Relaxed surfaces of ReGe2 (Pnma)

Miller indices refer to the conventional cell with roughly a = 6.3 Å, b = 3.4 Å, c = 8.7 Å. A slab's termination, or an adsorbate's site, needn't be the most stable one. Unless it was free, the lattice is the bulk crystal's, which may come from another functional.

A (210) slab (40 Ge and 20 Re atoms), relaxed in r2SCAN with the first 20 atoms held:
60
Lattice="8.4198 0 0 0 9.3685 0 0 0 25.115" pbc="T T F"
Ge 3.025 4.38 10.535
Ge 1.185 9.065 10.535
Re 2.953 1.738 10.83
Re 1.257 6.423 10.83
Re 7.163 2.946 11.943
Re 5.467 7.63 11.943
Ge 7.235 0.304 12.238
Ge 5.394 4.988 12.238
Ge 4.744 2.352 12.527
Ge 7.885 7.036 12.527
Ge 0.534 4.631 12.588
Ge 3.676 9.316 12.588
Ge 1.185 1.995 12.877
Ge 3.025 6.679 12.877
Re 2.953 4.037 13.172
Re 1.257 8.722 13.172
Re 5.467 0.561 14.285
Re 7.163 5.245 14.285
Ge 7.235 2.603 14.58
Ge 5.394 7.287 14.58
Ge 6.094 0.284 7.116
Ge 6.535 4.969 7.116
Ge 8.168 2.363 7.629
Re 5.668 2.705 7.581
Ge 4.461 7.047 7.629
Re 6.961 7.39 7.581
Ge 3.817 4.476 7.669
Ge 0.393 9.16 7.669
Ge 3.201 1.757 8.145
Ge 1.009 6.441 8.145
Re 1.542 3.892 8.663
Re 2.668 8.576 8.663
Re 7.08 0.545 9.684
Re 5.55 5.229 9.684
Ge 5.363 2.619 9.958
Ge 7.993 4.657 10.021
Ge 7.266 7.303 9.958
Ge 4.636 9.341 10.021
Ge 0.458 2.229 10.191
Ge 3.752 6.913 10.191
Ge 7.962 0.07 14.924
Ge 4.668 4.755 14.924
Ge 3.784 2.326 15.094
Ge 0.426 7.01 15.094
Ge 1.153 4.364 15.157
Ge 3.057 9.049 15.157
Re 1.34 1.754 15.431
Re 2.87 6.439 15.431
Re 5.751 3.092 16.452
Re 6.878 7.776 16.452
Ge 5.219 0.542 16.97
Ge 7.411 5.226 16.97
Ge 8.027 2.507 17.446
Ge 4.602 7.192 17.446
Re 1.459 4.278 17.534
Ge 3.958 4.62 17.486
Re 2.751 8.962 17.534
Ge 0.251 9.305 17.486
Ge 2.325 2.015 17.999
Ge 1.884 6.699 17.999

A (210) slab (40 Ge and 20 Re atoms), relaxed in r2SCAN with the first 24 atoms held:
60
Lattice="8.4198 0 0 0 9.3685 0 0 0 26.1673" pbc="T T F"
Re 7.163 2.946 11.299
Re 5.467 7.63 11.299
Ge 7.235 0.304 11.593
Ge 5.394 4.988 11.593
Ge 4.744 2.352 11.882
Ge 0.534 4.631 11.943
Ge 7.885 7.036 11.882
Ge 3.676 9.316 11.943
Ge 1.185 1.995 12.232
Ge 3.025 6.679 12.232
Re 2.953 4.037 12.527
Re 1.257 8.722 12.527
Re 5.467 0.561 13.64
Re 7.163 5.245 13.64
Ge 7.235 2.603 13.935
Ge 5.394 7.287 13.935
Ge 4.744 4.651 14.224
Ge 7.885 9.335 14.224
Ge 3.676 2.246 14.285
Ge 0.534 6.93 14.285
Ge 1.185 4.294 14.574
Ge 3.025 8.978 14.574
Re 1.257 1.652 14.869
Re 2.953 6.336 14.869
Ge 2.465 1.619 7.397
Ge 1.745 6.303 7.397
Ge 4.114 4.549 7.489
Ge 0.096 9.233 7.489
Re 1.798 3.919 8.033
Re 2.412 8.603 8.033
Re 6.979 0.431 9.219
Ge 8.094 4.67 9.155
Re 5.651 5.116 9.219
Ge 4.536 9.355 9.155
Ge 5.482 2.507 9.259
Ge 7.147 7.191 9.259
Ge 0.39 2.224 9.395
Ge 3.82 6.908 9.395
Ge 3.177 4.265 9.978
Ge 1.033 8.95 9.978
Re 2.83 1.655 10.242
Re 1.38 6.339 10.242
Re 5.59 2.943 15.926
Re 7.04 7.627 15.926
Ge 5.243 0.332 16.189
Ge 7.387 5.017 16.189
Ge 8.03 2.374 16.773
Ge 4.6 7.058 16.773
Ge 2.938 2.091 16.908
Re 1.441 4.167 16.948
Ge 1.272 6.776 16.908
Re 2.769 8.851 16.948
Ge 3.884 4.612 17.012
Ge 0.326 9.296 17.012
Re 6.622 0.679 18.134
Re 6.008 5.363 18.134
Ge 4.306 0.049 18.679
Ge 8.324 4.733 18.679
Ge 5.955 2.979 18.77
Ge 6.675 7.663 18.77

A (100) slab (32 Ge and 16 Re atoms), relaxed in r2SCAN with the first 18 atoms held:
48
Lattice="6.5632 0 0 0 8.4198 0 0 0 27.8907" pbc="T T F"
Ge 0.82 4.744 11.862
Ge 4.102 4.744 11.862
Re 2.461 2.953 12.613
Re 5.743 2.953 12.613
Re 0.82 7.163 12.694
Re 4.102 7.163 12.694
Ge 2.461 0.534 13.445
Ge 5.743 0.534 13.445
Ge 2.461 5.394 13.945
Ge 5.743 5.394 13.945
Ge 0.82 3.025 14.704
Ge 4.102 3.025 14.704
Ge 0.82 7.885 15.204
Ge 4.102 7.885 15.204
Re 2.461 1.257 15.955
Re 5.743 1.257 15.955
Re 0.82 5.467 16.037
Re 4.102 5.467 16.037
Ge 5.743 5.657 7.539
Ge 0.779 3.017 7.965
Ge 4.143 3.017 7.965
Ge 0.824 8.192 8.523
Ge 4.099 8.192 8.523
Re 2.461 1.464 9.521
Re 5.743 1.455 9.542
Re 0.784 5.808 9.603
Re 4.138 5.808 9.603
Ge 2.461 3.974 9.876
Ge 5.743 3.907 10.018
Ge 2.461 7.464 10.603
Ge 5.743 7.475 10.661
Ge 0.831 1.263 11.451
Ge 4.091 1.263 11.451
Ge 5.743 3.733 16.887
Ge 2.461 3.763 16.935
Ge 2.461 7.123 17.199
Ge 5.743 7.088 17.223
Ge 0.847 0.87 18.018
Ge 4.075 0.87 18.018
Re 2.461 2.531 19.031
Re 5.743 2.455 18.978
Ge 0.735 4.381 19.092
Ge 4.188 4.381 19.092
Re 0.86 6.879 19.066
Re 4.062 6.879 19.066
Ge 5.743 0.1 20.059
Ge 2.461 0.183 20.147
Ge 2.461 5.577 20.646
